Relaxed structures: R-3m Bi3Se4(0001) on F-43m SiC(110)

4 cells of Bi3Se4(0001) on 5 of SiC(110), with [1-210] along [001]; the film is strained by +2.6% and +0.5% in the plane and −2.5% along its normal. The learned potential PET-MAD placed the film on the substrate, for up to three pairs of terminations. DFT then relaxed up to 6 Å on each side of the interface, with the rest of the substrate held and the rest of the film rigid, and the same atoms of each slab alone.

The interface (12 Bi, 60 C, 16 Se and 60 Si atoms), relaxed in r2SCAN+rVV10:
148
Lattice="0 4.3503 0 -15.3808 0 0 0 0 43.2" pbc="T T F"
C -12.307 1.129 7.292
C -9.231 1.129 7.292
C -6.155 1.129 7.292
C -3.079 1.129 7.292
C -0.002 1.129 7.292
Si -13.846 1.952 7.529
Si -10.77 1.952 7.529
Si -7.694 1.952 7.529
Si -4.618 1.952 7.529
Si -1.542 1.952 7.529
Si -12.306 0.003 8.761
Si -9.23 0.003 8.761
Si -6.154 0.003 8.761
Si -3.077 0.003 8.761
Si -0.001 0.003 8.761
C -13.845 3.291 8.798
C -10.768 3.291 8.798
C -7.692 3.291 8.798
C -4.616 3.291 8.798
C -1.54 3.291 8.798
C -12.306 1.085 10.343
C -9.23 1.085 10.343
C -6.154 1.085 10.343
C -3.078 1.085 10.343
C -0.002 1.085 10.343
Si -13.844 2.173 10.369
Si -10.768 2.173 10.369
Si -7.692 2.173 10.369
Si -4.616 2.173 10.369
Si -1.539 2.173 10.369
Si -12.306 0.003 11.883
Si -9.229 0.003 11.883
Si -6.153 0.003 11.883
Si -3.077 0.003 11.883
Si -0.001 0.003 11.883
C -13.844 3.267 11.887
C -10.768 3.267 11.887
C -7.692 3.267 11.887
C -4.616 3.267 11.887
C -1.54 3.267 11.887
C -12.305 1.088 13.422
C -9.229 1.088 13.422
C -6.152 1.088 13.422
C -3.076 1.088 13.422
C 0 1.088 13.422
Si -13.843 2.175 13.422
Si -10.767 2.175 13.422
Si -7.69 2.175 13.422
Si -4.614 2.175 13.422
Si -1.538 2.175 13.422
Si -12.305 0 14.96
Si -9.229 0 14.96
Si -6.152 0 14.96
Si -3.076 0 14.96
Si 0 0 14.96
C -13.843 3.263 14.96
C -10.767 3.263 14.96
C -7.69 3.263 14.96
C -4.614 3.263 14.96
C -1.538 3.263 14.96
C -12.305 1.088 16.498
C -9.229 1.088 16.498
C -6.152 1.088 16.498
C -3.076 1.088 16.498
C 0 1.088 16.498
Si -13.843 2.175 16.498
Si -10.767 2.175 16.498
Si -7.69 2.175 16.498
Si -4.614 2.175 16.498
Si -1.538 2.175 16.498
Si -12.305 0 18.036
Si -9.229 0 18.036
Si -6.152 0 18.036
Si -3.076 0 18.036
Si 0 0 18.036
C -13.843 3.263 18.036
C -10.767 3.263 18.036
C -7.69 3.263 18.036
C -4.614 3.263 18.036
C -1.538 3.263 18.036
C 0.001 1.101 19.521
Si -13.834 2.172 19.549
Si -1.545 2.171 19.547
C -12.293 1.09 19.577
C -9.226 1.081 19.602
C -6.154 1.08 19.605
C -3.087 1.09 19.574
Si -10.762 2.179 19.595
Si -7.689 2.177 19.605
Si -4.618 2.179 19.594
C -13.832 3.276 21.049
C -1.545 3.275 21.045
Si -15.379 4.346 21.016
Si -12.307 0.002 21.113
Si -3.071 0.001 21.108
C -10.771 3.255 21.162
C -7.689 3.253 21.18
C -4.608 3.254 21.162
Si -9.234 4.345 21.155
Si -6.145 4.342 21.158
C -15.377 1.134 22.455
Si -13.874 2.198 22.577
Si -1.501 2.193 22.569
C -12.349 1.091 22.675
C -9.25 1.093 22.722
C -6.127 1.088 22.732
C -3.03 1.09 22.664
Si -10.814 2.161 22.734
Si -4.564 2.157 22.732
Si -7.689 2.156 22.753
Si 0.001 0.085 23.95
C -1.419 3.276 24.047
C -13.955 3.283 24.062
Si -12.428 4.271 24.145
Si -2.944 4.264 24.126
Si -9.276 4.257 24.16
Si -6.101 4.255 24.177
C -10.858 3.287 24.252
C -7.689 3.291 24.259
C -4.518 3.283 24.253
Bi -15.376 2.167 25.718
Se -12.9 0.737 26.318
Se -2.477 0.713 26.271
Se -9.393 0.781 26.296
Se -5.98 0.75 26.358
Bi -11.191 2.835 26.674
Bi -4.168 2.828 26.657
Bi -7.675 2.88 26.684
Se -10.187 1.356 29.584
Se -2.535 1.384 29.611
Se -14.008 3.499 29.579
Se -6.326 3.505 29.597
Bi -12.748 1.346 31.067
Bi -5.057 1.346 31.067
Bi -8.902 3.521 31.067
Bi -1.212 3.521 31.067
Se -15.295 1.345 32.656
Se -7.605 1.345 32.656
Se -11.45 3.52 32.656
Se -3.76 3.52 32.656
Bi -10.136 1.341 34.601
Bi -2.445 1.341 34.601
Bi -13.981 3.517 34.601
Bi -6.29 3.517 34.601
Se -12.698 1.34 35.947
Se -5.007 1.34 35.947
Se -8.852 3.515 35.947
Se -1.162 3.515 35.947

The strained slab of R-3m Bi3Se4(0001) alone (12 Bi and 16 Se atoms), relaxed in r2SCAN+rVV10:
28
Lattice="0 4.3503 0 -15.3808 0 0 0 0 23.04" pbc="T T F"
Se -12.788 1.325 6.678
Se -5.098 1.325 6.677
Se -8.942 3.5 6.676
Se -1.252 3.5 6.677
Bi -15.295 1.326 8.008
Bi -7.604 1.326 8.009
Bi -11.449 3.501 8.008
Bi -3.759 3.501 8.009
Se -10.19 1.324 9.944
Se -2.499 1.324 9.944
Se -14.034 3.5 9.944
Se -6.344 3.5 9.944
Bi -12.706 1.325 11.519
Bi -5.015 1.325 11.519
Bi -8.86 3.5 11.519
Bi -1.17 3.5 11.519
Se -15.253 1.323 13.108
Se -7.563 1.323 13.108
Se -11.408 3.499 13.108
Se -3.717 3.499 13.108
Bi -10.094 1.32 15.053
Bi -2.403 1.32 15.053
Bi -13.939 3.495 15.053
Bi -6.248 3.495 15.053
Se -12.655 1.318 16.399
Se -4.965 1.318 16.399
Se -8.81 3.494 16.399
Se -1.12 3.494 16.399
